Relaxed point defects in NaLiAl3SbTe4 (P1)

Each is one defect in a periodic cell, named by the atoms that it adds and removes. Nearby atoms may have rearranged, and its site needn't be the most stable one. Unless it was free, the lattice is the bulk crystal's, which may come from another functional.

One Te vacancy (Al15Li5Na5Sb5Te19, charge +2), relaxed in r2SCAN+rVV10:
49
Lattice="3.7353 -8.7198 -6.5921 4.0953 -8.8576 6.9572 -10.4559 -5.8618 -0.2072" pbc="T T T"
Te 0.93 -9.43 -6.017
Al -2.778 -12.902 -5.312
Te -5.337 -13.203 -4.715
Al 0.689 -11.438 -4.377
Te 2.679 -13.016 -4.163
Al -6.668 -11.034 -4.072
Sb 1.264 -5.796 -3.308
Sb -4.004 -17.493 -3.165
Sb -1.603 -11.74 -3.229
Li -5.001 -15.009 -2.755
Li -2.711 -9.251 -2.813
Li 2.558 -15.232 -2.493
Te -5.292 -9.835 -2.211
Te -0.077 -15.635 -2.065
Al -6.652 -7.7 -1.543
Al -4.036 -19.432 -1.348
Al -1.399 -13.546 -1.273
Al 1.001 -7.08 -1.109
Te -9.072 -8.504 -0.899
Te -0.911 -8.707 -0.753
Te -3.797 -14.215 -0.519
Te 4.033 -14.323 -0.397
Na 2.672 -11.637 -0.252
Na 0.04 -17.616 0.148
Na -5.225 -11.708 0.099
Na -2.434 -6.159 0.26
Te -5.452 -6.575 0.604
Te -2.825 -18.269 0.766
Te -0.103 -12.431 0.833
Te 2.356 -6.419 0.99
Al -3.793 -15.842 1.527
Al -1.073 -10.005 1.566
Al 1.464 -3.904 1.565
Al 4.012 -15.842 1.724
Te 4.044 -10.313 2.135
Te -3.65 -10.216 2.093
Te 1.491 -16.179 2.297
Al -5.229 -8.197 2.738
Al -0.012 -14.127 2.963
Al 2.606 -8.284 2.991
Sb -2.548 -14.701 3.542
Sb 0.103 -8.866 3.602
Li -3.747 -12.262 3.913
Li 3.909 -12.281 4.067
Te -6.379 -12.779 4.458
Te 1.385 -12.965 4.887
Al 0.037 -10.787 5.421
Te -2.374 -11.473 6.152
Na -6.294 -14.795 6.621

One Te vacancy (Al15Li5Na5Sb5Te19, charge -2), loosely relaxed in r2SCAN+rVV10:
49
Lattice="3.7353 -8.7198 -6.5921 4.0953 -8.8576 6.9572 -10.4559 -5.8618 -0.2072" pbc="T T T"
Al -2.651 -12.945 -5.283
Te -5.221 -13.303 -4.672
Te 2.564 -12.77 -4.231
Al -6.752 -11.211 -4.089
Al 0.94 -10.583 -3.673
Sb -1.493 -11.725 -3.291
Sb 1.326 -6.245 -3.158
Sb -4.049 -17.326 -3.15
Li -2.669 -9.323 -2.683
Li 2.566 -15.039 -2.621
Li -5.639 -14.992 -2.469
Te -5.323 -9.907 -2.27
Te -0.089 -15.645 -2.038
Al 1.778 -8.724 -1.965
Al -6.621 -7.754 -1.531
Al -4.099 -19.292 -1.363
Al -1.42 -13.485 -1.335
Te -0.82 -8.652 -0.797
Te -9.022 -8.495 -0.801
Te -3.816 -14.199 -0.517
Te 3.931 -14.1 -0.403
Na 2.727 -11.212 -0.323
Na -0.041 -0.11 -0.033
Na -5.48 -11.753 0.13
Na 0.017 -17.627 0.222
Na -2.045 -5.993 0.154
Te -5.276 -6.608 0.547
Te -2.888 -18.271 0.833
Te 4.875 -18.234 0.833
Te -0.086 -12.42 0.785
Te 2.115 -6.428 0.926
Al -1.118 -9.95 1.411
Al -3.843 -15.798 1.556
Al 4.09 -15.769 1.629
Al 1.409 -4.012 1.703
Te -3.705 -10.278 2.08
Te 1.54 -16.18 2.333
Te 4.046 -10.267 2.354
Al -5.234 -8.203 2.732
Al 0.015 -14.122 2.897
Al 2.518 -8.105 2.911
Sb 0.011 -8.837 3.517
Sb -2.511 -14.718 3.554
Li -3.849 -12.314 3.952
Li 4.111 -12.528 4.158
Te -6.51 -12.738 4.568
Te 1.372 -12.875 4.784
Al -0.022 -10.716 5.361
Te -2.408 -11.512 6.147

One Te vacancy (Al15Li5Na5Sb5Te19, charge +1, atomic moments summing to 0.3 μB), relaxed in r2SCAN+rVV10:
49
Lattice="3.7353 -8.7198 -6.5921 4.0953 -8.8576 6.9572 -10.4559 -5.8618 -0.2072" pbc="T T T"
Te 0.891 -9.387 -5.967
Al -2.732 -12.862 -5.2
Al 0.47 -11.811 -4.887
Te -5.335 -13.197 -4.709
Al -6.683 -11.047 -4.052
Te 2.753 -12.837 -3.958
Sb 1.238 -5.78 -3.303
Sb -3.952 -17.536 -3.187
Sb -1.52 -11.712 -3.159
Li -4.941 -15.051 -2.799
Li -2.697 -9.264 -2.83
Li 2.611 -15.194 -2.54
Te -5.293 -9.807 -2.222
Te -0.037 -15.653 -2.07
Al -6.648 -7.678 -1.515
Al -4.047 -19.45 -1.349
Al -1.378 -13.559 -1.284
Al 0.976 -7.088 -1.113
Te -9.065 -8.497 -0.871
Te -1.024 -8.6 -0.696
Te -3.772 -14.267 -0.534
Na 2.613 -11.577 -0.498
Te 4.009 -14.269 -0.378
Na -5.162 -11.724 0.04
Na 0.064 -17.614 0.16
Na -2.386 -5.992 0.415
Te -5.426 -6.56 0.623
Te -2.816 -18.289 0.769
Te -0.088 -12.427 0.828
Te 2.401 -6.441 0.949
Al -3.812 -15.868 1.531
Al -1.081 -10.014 1.563
Al 1.436 -3.948 1.585
Al 4.006 -15.832 1.709
Te -3.645 -10.279 2.119
Te 4.011 -10.348 2.062
Te 1.482 -16.15 2.315
Al -5.188 -8.221 2.728
Al -0.017 -14.097 2.974
Al 2.593 -8.31 2.955
Sb -2.564 -14.698 3.543
Sb 0.096 -8.878 3.595
Li -3.771 -12.277 4.003
Li 3.909 -12.254 4.079
Te -6.415 -12.831 4.473
Te 1.374 -12.94 4.896
Al 0.064 -10.739 5.497
Te -2.354 -11.483 6.206
Na 4.102 -8.955 6.884

One Te vacancy (Al15Li5Na5Sb5Te19, charge -1, atomic moments summing to 0.3 μB), relaxed in r2SCAN+rVV10:
49
Lattice="3.7353 -8.7198 -6.5921 4.0953 -8.8576 6.9572 -10.4559 -5.8618 -0.2072" pbc="T T T"
Al -2.611 -12.919 -5.278
Te -5.192 -13.255 -4.682
Te 2.621 -12.823 -4.209
Al -6.732 -11.189 -4.066
Al 1.001 -10.733 -3.716
Sb -1.466 -11.696 -3.264
Sb -4.023 -17.397 -3.186
Sb 1.314 -6.182 -3.148
Li -2.706 -9.314 -2.707
Li 2.559 -15.082 -2.57
Li -5.458 -15.038 -2.605
Te -5.33 -9.902 -2.232
Al 1.413 -8.684 -2.059
Te -0.093 -15.631 -2.019
Al -6.627 -7.737 -1.535
Al -4.086 -19.32 -1.352
Al -1.429 -13.484 -1.326
Te -9.033 -8.486 -0.824
Te -0.967 -8.601 -0.724
Te -3.832 -14.196 -0.535
Te 3.944 -14.12 -0.385
Na 2.63 -11.301 -0.339
Na 0.014 -0.082 -0.039
Na 0.019 -17.628 0.225
Na -5.438 -11.728 0.188
Na -2.166 -5.927 0.152
Te -5.296 -6.6 0.559
Te -2.887 -18.276 0.841
Te -0.109 -12.419 0.794
Te 4.942 -18.238 0.893
Te 2.139 -6.478 0.869
Al -3.84 -15.799 1.541
Al -1.123 -9.972 1.477
Al 1.463 -4.047 1.628
Al 4.084 -15.77 1.652
Te -3.693 -10.273 2.136
Te 1.54 -16.175 2.338
Te 4.028 -10.262 2.259
Al -5.216 -8.192 2.744
Al 0.009 -14.121 2.911
Al 2.539 -8.107 2.894
Sb -2.523 -14.71 3.549
Sb 0.046 -8.825 3.546
Li -3.829 -12.307 3.992
Li 4.088 -12.452 4.116
Te -6.493 -12.748 4.549
Te 1.394 -12.863 4.769
Al 0.025 -10.71 5.395
Te -2.363 -11.492 6.163

One Sb vacancy (Al15Li5Na5Sb4Te20, charge -3), loosely relaxed in r2SCAN+rVV10:
49
Lattice="3.7353 -8.7198 -6.5921 4.0953 -8.8576 6.9572 -10.4559 -5.8618 -0.2072" pbc="T T T"
Te 0.783 -9.448 -5.832
Al -2.472 -12.809 -5.136
Te -5.183 -13.27 -4.745
Al -6.701 -11.241 -4.122
Al 0.95 -11.397 -3.757
Sb -3.918 -17.533 -3.255
Sb 1.216 -5.889 -3.214
Al -1.27 -12.382 -2.922
Li -5.305 -15.175 -2.726
Li -2.517 -9.702 -2.729
Li 2.49 -15.088 -2.578
Te -0.264 -15.009 -2.421
Te -5.283 -9.961 -2.311
Te 2.531 -9.914 -2.096
Al -6.647 -7.822 -1.657
Al -4.023 -19.358 -1.322
Al 1.229 -7.795 -1.346
Te -9.003 -8.606 -0.84
Te -3.782 -14.467 -0.656
Te -1.185 -8.507 -0.569
Te 4 -14.224 -0.385
Te 1.283 -19.991 -0.271
Na -0.041 -17.117 -0.174
Na -4.899 -11.859 0.046
Na -0.046 -0.249 0.056
Na 2.515 -11.704 0.326
Na -2.636 -5.986 0.319
Te -5.54 -6.669 0.426
Te -2.799 -18.28 0.824
Te 2.562 -6.684 0.777
Te -0.34 -12.446 0.863
Al -3.89 -15.779 1.461
Al 1.659 -4.216 1.532
Al -1.074 -10.045 1.608
Al 3.998 -15.825 1.716
Te -0.853 -4.462 2.129
Te -3.67 -10.229 2.272
Te 1.437 -16.159 2.359
Te 4.065 -10.396 2.541
Al -5.173 -8.079 2.66
Al -0.057 -13.997 2.96
Al 2.595 -8.262 2.986
Sb -2.573 -14.736 3.527
Sb 0.061 -8.765 3.631
Li -3.778 -12.304 4.152
Li 3.908 -12.45 4.324
Te -6.464 -12.834 4.613
Te 1.27 -12.859 4.965
Al -0.029 -10.632 5.534

One Sb vacancy (Al15Li5Na5Sb4Te20, charge +1), relaxed in r2SCAN+rVV10:
49
Lattice="3.7353 -8.7198 -6.5921 4.0953 -8.8576 6.9572 -10.4559 -5.8618 -0.2072" pbc="T T T"
Te 1.014 -9.321 -6.047
Te -5.272 -13.171 -4.596
Al -2.595 -13.024 -4.564
Al 1.928 -10.776 -4.122
Al -6.732 -11.072 -3.999
Sb -4.007 -17.524 -3.269
Sb 1.196 -5.82 -3.21
Li -2.774 -9.151 -2.898
Li -5.395 -15.207 -2.786
Li 2.503 -15.142 -2.612
Te -5.29 -9.857 -2.152
Te -0.157 -15.57 -2.134
Al -1.792 -13.549 -1.908
Te 2.488 -9.913 -1.822
Al -6.588 -7.649 -1.513
Al 1.115 -7.689 -1.353
Al -4.035 -19.34 -1.346
Te -8.988 -8.449 -0.818
Te -3.977 -14.326 -0.678
Te -1.285 -8.525 -0.701
Te 4.02 -14.274 -0.489
Na -2.611 -5.865 -0.227
Na 0.058 -17.697 -0.03
Te 1.596 -20.282 0.152
Na -5.202 -11.761 0.207
Te -0.473 -12.437 0.446
Na 2.471 -11.935 0.536
Te -5.41 -6.574 0.702
Te -2.821 -18.251 0.827
Te 2.341 -6.637 0.802
Al -3.788 -15.78 1.501
Al -1.188 -10.037 1.469
Al 1.558 -4.143 1.493
Al 4.061 -15.72 1.675
Te -1.065 -4.448 1.996
Te 1.482 -16.12 2.122
Te -3.652 -10.407 2.349
Te 4.122 -10.27 2.344
Al -0.12 -14.061 2.635
Al -5.193 -8.314 2.712
Al 2.553 -8.255 2.974
Sb -2.533 -14.658 3.533
Sb 0.01 -8.869 3.548
Li 4.035 -12.261 4.222
Te 1.347 -12.796 4.446
Te -6.423 -12.702 4.417
Li -3.644 -12.284 4.419
Al 0.019 -10.775 5.449
Na -6.132 -14.644 6.593

One Sb vacancy (Al15Li5Na5Sb4Te20, charge -1), relaxed in r2SCAN+rVV10:
49
Lattice="3.7353 -8.7198 -6.5921 4.0953 -8.8576 6.9572 -10.4559 -5.8618 -0.2072" pbc="T T T"
Na 3.46 -8.91 -6.53
Te 0.685 -9.626 -5.603
Al -2.746 -13.041 -4.974
Te -5.395 -13.235 -4.747
Al -6.782 -11.106 -4.112
Sb -3.984 -17.528 -3.251
Al 0.854 -11.388 -3.29
Sb 1.166 -5.845 -3.205
Li -2.806 -9.115 -2.77
Li -5.311 -15.128 -2.716
Al -1.296 -13.116 -2.742
Li 2.713 -15.178 -2.631
Te -0.027 -15.437 -2.487
Te -5.366 -9.925 -2.23
Te 2.515 -9.861 -1.867
Al -6.687 -7.712 -1.681
Al -4.029 -19.378 -1.338
Al 1.165 -7.708 -1.289
Te -3.477 -14.068 -0.984
Te -9.074 -8.436 -0.872
Te -1.233 -8.56 -0.59
Te 4.041 -14.307 -0.362
Na 0.12 -17.455 -0.181
Te 1.388 -20.248 -0.143
Na -5.189 -11.888 0.115
Na -2.574 -5.966 0.156
Na 2.63 -11.778 0.486
Te -5.515 -6.65 0.478
Te -2.758 -18.198 0.743
Te -0.244 -12.412 0.777
Te 2.315 -6.536 0.867
Al -3.552 -15.554 1.226
Al 1.438 -4.026 1.533
Al -1.082 -10.082 1.61
Al 4.033 -15.897 1.745
Te 1.436 -16.106 2.22
Te -3.668 -10.392 2.25
Te 4.346 -10.107 2.222
Te -1.087 -4.382 2.199
Al -5.208 -8.291 2.594
Al 0.038 -13.948 2.889
Al 2.621 -8.238 2.961
Sb -2.461 -14.647 3.455
Sb 0.133 -8.922 3.674
Li 4.065 -12.213 4.074
Li -3.778 -12.348 4.217
Te -6.461 -12.839 4.611
Te 1.461 -12.832 4.818
Al 0.039 -10.77 5.629

One Sb vacancy (Al15Li5Na5Sb4Te20, charge -2, atomic moments summing to 0.3 μB), relaxed in r2SCAN+rVV10:
49
Lattice="3.7353 -8.7198 -6.5921 4.0953 -8.8576 6.9572 -10.4559 -5.8618 -0.2072" pbc="T T T"
Te 0.821 -9.473 -5.819
Al -2.697 -12.851 -5.167
Te -5.3 -13.305 -4.724
Al -6.732 -11.21 -4.078
Al 1.107 -11.257 -3.689
Sb -3.944 -17.52 -3.232
Al -1.078 -12.546 -3.181
Sb 1.197 -5.885 -3.185
Li -2.541 -9.556 -2.873
Li -5.275 -15.15 -2.652
Li 2.602 -15.096 -2.591
Te -0.157 -15.043 -2.542
Te -5.248 -9.991 -2.263
Te 2.573 -9.883 -1.954
Al -6.626 -7.824 -1.675
Al -4.016 -19.359 -1.308
Al 1.206 -7.763 -1.301
Te -8.977 -8.615 -0.868
Te -3.657 -14.46 -0.664
Te -1.206 -8.542 -0.599
Te 4.02 -14.244 -0.366
Te 1.242 -19.96 -0.233
Na -0.131 -17.042 -0.16
Na -0.035 -0.247 -0.051
Na -4.939 -11.938 0.099
Na 2.496 -11.752 0.419
Te -5.584 -6.615 0.436
Na -2.643 -6.036 0.358
Te -2.81 -18.291 0.846
Te -0.367 -12.43 0.846
Te 2.51 -6.669 0.827
Al -3.869 -15.78 1.452
Al 1.653 -4.166 1.533
Al -1.1 -10.042 1.611
Al 4.025 -15.833 1.735
Te -0.88 -4.418 2.121
Te 1.454 -16.142 2.325
Te -3.694 -10.219 2.27
Te 4.095 -10.371 2.525
Al -5.212 -8.091 2.635
Al -0.069 -14.005 2.931
Al 2.586 -8.278 3.006
Sb -2.562 -14.751 3.512
Sb 0.065 -8.825 3.657
Li -3.764 -12.31 4.142
Li 3.869 -12.435 4.318
Te -6.46 -12.813 4.587
Te 1.235 -12.895 4.959
Al -0.048 -10.683 5.57

One Li vacancy (Al15Li4Na5Sb5Te20, charge -1), relaxed in r2SCAN+rVV10:
49
Lattice="3.7353 -8.7198 -6.5921 4.0953 -8.8576 6.9572 -10.4559 -5.8618 -0.2072" pbc="T T T"
Te 0.883 -9.415 -5.975
Al -2.622 -12.81 -5.242
Te -5.199 -13.15 -4.673
Al -6.705 -11.072 -4.01
Al 1.038 -11.107 -3.851
Sb -4.031 -17.561 -3.256
Sb -1.497 -11.581 -3.204
Sb 1.233 -5.836 -3.213
Li -5.284 -15.148 -2.8
Li 2.503 -15.153 -2.599
Te -5.154 -9.733 -2.391
Te 2.535 -9.818 -2.094
Te -0.132 -15.695 -2.018
Al -6.595 -7.727 -1.57
Al -1.449 -13.512 -1.388
Al -4.093 -19.399 -1.346
Al 1.137 -7.724 -1.344
Te -1.235 -8.623 -0.751
Te -9.003 -8.485 -0.834
Te -3.851 -14.278 -0.62
Te 3.962 -14.308 -0.414
Na -10.408 -5.937 -0.174
Na -5.204 -11.648 -0.113
Na -2.502 -6.026 -0.075
Na 2.64 -11.711 0.216
Na 0.063 -17.554 0.375
Te -5.427 -6.57 0.609
Te -2.871 -18.281 0.785
Te -0.223 -12.452 0.796
Te 2.378 -6.574 0.797
Al -3.762 -15.802 1.506
Al -1.141 -9.957 1.475
Al 1.431 -4.114 1.525
Al 4.029 -15.812 1.74
Te -3.709 -10.306 2.114
Te -1.142 -4.444 2.095
Te 4.14 -10.28 2.354
Te 1.565 -16.206 2.549
Al -5.239 -8.248 2.718
Al 0.016 -14.13 2.902
Al 2.586 -8.224 2.926
Sb -2.519 -14.679 3.539
Sb 0.068 -8.82 3.526
Li -3.817 -12.298 3.993
Li 4.016 -12.318 4.201
Te -6.47 -12.806 4.541
Te 1.369 -12.789 4.736
Al 0.022 -10.663 5.431
Te -2.372 -11.423 6.161

One Al vacancy (Al14Li5Na5Sb5Te20, charge -3), loosely relaxed in r2SCAN+rVV10:
49
Lattice="3.7353 -8.7198 -6.5921 4.0953 -8.8576 6.9572 -10.4559 -5.8618 -0.2072" pbc="T T T"
Na 3.515 -9.057 -6.25
Te 0.61 -9.415 -5.883
Al -2.677 -12.74 -5.13
Te -5.257 -13.194 -4.66
Al -6.773 -11.129 -4.053
Sb -1.093 -11.79 -3.352
Sb -3.944 -17.591 -3.279
Sb 1.157 -5.773 -3.24
Li 2.596 -15.055 -2.755
Li -2.473 -9.461 -2.842
Li -5.397 -15.218 -2.721
Te -5.238 -9.771 -2.378
Te 2.428 -9.739 -2.279
Te -0.039 -15.727 -2.042
Al -1.46 -13.544 -1.493
Al -6.592 -7.679 -1.533
Al -4.07 -19.429 -1.387
Al 1.261 -7.712 -1.392
Te -8.946 -8.494 -0.792
Te -3.81 -14.392 -0.619
Te -1.222 -8.339 -0.623
Te 3.955 -14.198 -0.46
Na -5.08 -11.749 -0.155
Na 2.629 -11.539 -0.019
Na 0.055 -17.583 0.311
Na -2.514 -5.73 0.277
Te -5.435 -6.551 0.62
Te -0.214 -12.415 0.743
Te -2.85 -18.311 0.775
Te 2.536 -6.617 0.788
Al -1.142 -9.954 1.43
Al -3.793 -15.862 1.53
Al 1.488 -4.231 1.547
Al 4.07 -15.794 1.62
Te -3.692 -10.347 2.092
Te -0.943 -4.223 2.202
Te 1.515 -16.041 2.392
Te 4.104 -10.365 2.352
Al -5.182 -8.251 2.716
Al -0.038 -13.996 2.924
Al 2.595 -8.26 2.918
Sb -2.551 -14.671 3.532
Sb 0.055 -8.809 3.472
Li -3.927 -12.325 4.026
Li 3.967 -12.293 4.306
Te -6.534 -12.961 4.686
Te 1.284 -12.734 4.817
Al -0.055 -10.54 5.48
Te -2.452 -11.464 6.159

One Al vacancy (Al14Li5Na5Sb5Te20, charge -2, atomic moments summing to 0.4 μB), loosely relaxed in r2SCAN+rVV10:
49
Lattice="3.7353 -8.7198 -6.5921 4.0953 -8.8576 6.9572 -10.4559 -5.8618 -0.2072" pbc="T T T"
Na 3.424 -9.134 -6.015
Te 0.5 -9.526 -5.8
Al -2.711 -12.831 -5.305
Te -5.229 -13.204 -4.596
Al -6.752 -11.11 -4.062
Sb -3.941 -17.621 -3.27
Sb -1.526 -11.662 -3.254
Sb 1.188 -5.795 -3.233
Li 2.684 -15.062 -2.755
Li -2.6 -9.147 -2.775
Li -5.422 -15.287 -2.703
Te -5.275 -9.755 -2.326
Te 2.375 -9.784 -2.29
Te 0.015 -15.649 -2.131
Al -6.633 -7.641 -1.551
Al -4.026 -19.48 -1.381
Al -1.4 -13.564 -1.406
Al 1.297 -7.715 -1.367
Te -8.98 -8.438 -0.78
Te -3.774 -14.398 -0.658
Te -1.186 -8.316 -0.597
Te 4.004 -14.266 -0.444
Na -5.08 -11.773 -0.139
Na 2.705 -11.6 -0.043
Na 0.097 -17.563 0.206
Na -2.416 -5.709 0.21
Te -5.38 -6.539 0.589
Te -0.182 -12.375 0.739
Te -2.796 -18.316 0.759
Te 2.544 -6.611 0.813
Al -3.758 -15.87 1.506
Al -1.144 -9.929 1.452
Al 1.488 -4.217 1.528
Al 4.078 -15.841 1.653
Te -3.695 -10.322 2.09
Te -0.94 -4.225 2.226
Te 1.487 -16.01 2.318
Te 4.137 -10.365 2.305
Al -5.194 -8.236 2.708
Al -0.037 -13.978 2.916
Al 2.629 -8.276 2.937
Sb -2.548 -14.653 3.502
Sb 0.085 -8.821 3.488
Li -3.982 -12.346 3.97
Li 4.01 -12.28 4.266
Te -6.523 -13.04 4.754
Te 1.32 -12.727 4.78
Al -0.045 -10.568 5.472
Te -2.468 -11.488 6.076

One interstitial Te atom (Al15Li5Na5Sb5Te21, charge -2), loosely relaxed in r2SCAN+rVV10:
51
Lattice="3.7353 -8.7198 -6.5921 4.0953 -8.8576 6.9572 -10.4559 -5.8618 -0.2072" pbc="T T T"
Na 3.667 -8.873 -6.442
Te 0.724 -9.334 -5.876
Te -0.016 -13.089 -5.057
Al -2.474 -12.189 -4.983
Te -4.999 -13.251 -4.808
Al -6.761 -11.347 -4.291
Al 0.368 -10.928 -3.7
Sb -3.771 -17.568 -3.392
Sb 1.225 -5.946 -3.217
Li -5.337 -15.336 -3.013
Sb -2.073 -11.033 -2.608
Li 2.586 -15.323 -2.507
Te -5.614 -9.936 -2.492
Te -0.11 -15.508 -2.201
Te 2.406 -10.006 -2.244
Li -3.263 -8.518 -2.003
Al -6.899 -7.872 -1.62
Al -4.119 -19.402 -1.494
Al -1.582 -13.425 -1.485
Al 1.339 -7.8 -1.318
Te -3.893 -14.488 -0.759
Te 1.195 -2.754 -0.561
Te 1.291 -19.999 -0.44
Te 3.945 -14.253 -0.374
Te -1.053 -8.188 -0.352
Na -4.693 -11.654 -0.263
Na -1.314 -5.215 -0.099
Na -0.066 -17.424 0.101
Te -5.155 -7.053 0.122
Na 2.531 -11.74 0.162
Te -2.873 -18.382 0.675
Te -0.316 -12.507 0.745
Te 2.862 -6.702 0.651
Al -3.8 -15.912 1.43
Al 1.771 -4.338 1.514
Al -1.079 -9.995 1.552
Al 3.931 -15.775 1.744
Te -3.579 -10.414 2.201
Te 4.117 -10.395 2.309
Te 1.387 -16.224 2.43
Al -5.046 -8.241 2.49
Te -0.459 -4.578 2.628
Al -0.152 -14.139 2.903
Al 2.671 -8.249 2.851
Sb -2.672 -14.757 3.522
Sb 0.186 -8.87 3.55
Li -3.878 -12.358 4.086
Li 3.998 -12.409 4.101
Te -6.513 -12.889 4.593
Te 1.303 -12.796 4.605
Al 0.009 -10.67 5.479

One interstitial Te atom (Al15Li5Na5Sb5Te21, charge -1, atomic moments summing to 0.5 μB), relaxed in r2SCAN+rVV10:
51
Lattice="3.7353 -8.7198 -6.5921 4.0953 -8.8576 6.9572 -10.4559 -5.8618 -0.2072" pbc="T T T"
Na 3.553 -8.784 -6.342
Te 0.638 -9.297 -5.937
Al -2.354 -12.794 -5.241
Te 0.596 -13.058 -5.05
Te -5.142 -13.137 -4.732
Al -6.763 -11.188 -4.107
Al 0.435 -10.868 -3.759
Sb -3.825 -17.555 -3.328
Sb 1.186 -5.889 -3.184
Li -5.376 -15.272 -3.031
Sb -2.037 -11.402 -2.943
Li -3.042 -8.867 -2.487
Li 2.605 -15.362 -2.446
Te 2.409 -9.989 -2.222
Te -5.597 -9.753 -2.243
Te -0.08 -15.551 -2.06
Al -6.971 -7.662 -1.56
Al -4.09 -19.395 -1.41
Al -1.58 -13.505 -1.39
Al 1.254 -7.824 -1.38
Te -3.917 -14.52 -0.75
Te -1.181 -8.32 -0.516
Te 1.148 -2.646 -0.531
Te 3.95 -14.183 -0.348
Na -0.883 -5.335 -0.258
Na -4.787 -11.749 -0.202
Na -0.002 -17.64 0.09
Na 2.468 -11.684 0.239
Te -5.523 -6.635 0.434
Te 2.739 -6.736 0.643
Te -2.861 -18.342 0.764
Te -0.37 -12.452 0.784
Al 1.875 -4.282 1.427
Al -3.809 -15.896 1.456
Al -1.159 -9.961 1.528
Al 3.93 -15.718 1.734
Te -3.69 -10.272 2.145
Te 1.369 -16.139 2.278
Te 4.112 -10.359 2.313
Al -5.111 -8.117 2.64
Te -0.312 -4.609 2.684
Al -0.161 -14.106 2.911
Al 2.635 -8.258 2.878
Sb -2.692 -14.673 3.49
Sb 0.152 -8.908 3.529
Li -3.931 -12.284 3.999
Li 3.964 -12.343 4.111
Te -6.538 -12.888 4.602
Te 1.322 -12.893 4.666
Al 0.031 -10.739 5.43
Te -2.367 -11.495 6.121

One interstitial Sb atom (Al15Li5Na5Sb6Te20, charge +1), loosely relaxed in r2SCAN+rVV10:
51
Lattice="3.7353 -8.7198 -6.5921 4.0953 -8.8576 6.9572 -10.4559 -5.8618 -0.2072" pbc="T T T"
Na -6.717 -14.514 -6.432
Te 0.86 -9.381 -6.014
Al -2.361 -12.799 -5.288
Te -4.921 -12.989 -4.533
Al -7.021 -11.121 -3.885
Al 1.178 -11.05 -3.909
Sb -3.967 -17.631 -3.303
Sb -1.296 -11.663 -3.191
Sb 0.929 -5.777 -3.208
Li -5.144 -15.234 -2.897
Li -2.617 -9.273 -2.764
Te -5.408 -9.197 -2.785
Li 2.542 -15.168 -2.699
Te 2.653 -9.657 -2.241
Te -0.036 -15.772 -2.14
Sb -5.255 -11.926 -1.891
Al -6.816 -7.424 -1.476
Al -4.098 -19.502 -1.448
Al -1.336 -13.621 -1.391
Al 1.214 -7.657 -1.372
Te -9.134 -8.329 -0.782
Te -3.681 -14.581 -0.665
Te -1.128 -8.516 -0.637
Te 3.953 -14.348 -0.526
Na 2.686 -11.695 -0.061
Na -2.461 -5.947 -0.043
Na -0.099 -17.628 0.211
Te -5.362 -6.563 0.584
Te -2.916 -18.519 0.748
Te -0.145 -12.475 0.743
Te 2.462 -6.539 0.772
Al -1.168 -10.07 1.447
Al -3.711 -16.061 1.508
Na -5.103 -13.048 1.54
Al 1.474 -4.104 1.479
Al 3.968 -15.801 1.637
Te -3.776 -10.364 1.831
Te -1.07 -4.419 2.093
Te 4.106 -10.309 2.179
Te 1.447 -16.159 2.262
Al -5.206 -8.314 2.656
Al -0.029 -14.075 2.894
Al 2.516 -8.295 2.891
Sb -2.613 -14.571 3.445
Sb 0.009 -8.857 3.467
Li -3.81 -12.081 4.06
Li 3.95 -12.145 4.185
Te -6.463 -12.95 4.536
Te 1.361 -12.804 4.723
Al 0.054 -10.655 5.386
Te -2.311 -11.403 6.178

One interstitial Sb atom (Al15Li5Na5Sb6Te20, charge +3), loosely relaxed in r2SCAN+rVV10:
51
Lattice="3.7353 -8.7198 -6.5921 4.0953 -8.8576 6.9572 -10.4559 -5.8618 -0.2072" pbc="T T T"
Te 1.112 -9.479 -6.104
Al -2.349 -13.171 -5.412
Te -4.975 -13.096 -4.67
Sb -3.515 -10.245 -4.5
Al -6.825 -11.145 -4.112
Al 1.255 -10.961 -3.902
Sb -1.304 -11.8 -3.382
Sb 1.144 -5.867 -3.285
Sb -3.986 -17.467 -3.24
Li -5.273 -15.096 -2.782
Li 2.621 -15.194 -2.534
Te -0.14 -15.279 -2.305
Te -5.388 -10.073 -2.074
Li -3.521 -7.683 -2.142
Te 2.575 -9.742 -2.035
Al -6.714 -7.798 -1.609
Al -3.976 -19.387 -1.404
Al 1.124 -7.693 -1.375
Al -1.614 -13.425 -1.234
Te -1.256 -8.715 -0.848
Te -9.076 -8.482 -0.833
Te -3.965 -14.212 -0.569
Na 0.098 -17.595 -0.525
Te 4.108 -14.345 -0.452
Na 2.71 -11.802 0.125
Na -2.147 -6.006 0.195
Te -5.211 -6.813 0.41
Na -5.27 -11.8 0.647
Te -2.716 -18.28 0.749
Te -0.206 -12.38 0.761
Te 2.258 -6.559 0.782
Al -3.804 -15.866 1.458
Al -1.112 -9.903 1.498
Al 4.216 -15.941 1.584
Al 1.495 -4.066 1.558
Te 1.54 -16.231 2.075
Te 4.123 -10.338 2.294
Te -1.021 -4.367 2.294
Te -3.551 -10.206 2.435
Al -5.219 -8.211 2.728
Al -0.052 -14.114 2.774
Al 2.649 -8.237 2.866
Sb -2.49 -14.807 3.482
Sb 0.172 -8.858 3.533
Li -3.69 -12.394 4.063
Li 4.003 -12.309 4.145
Te -6.353 -12.738 4.364
Te 1.418 -13.075 4.688
Al 0.256 -10.792 5.325
Te -2.135 -11.54 6.202
Na -6.1 -14.624 6.637
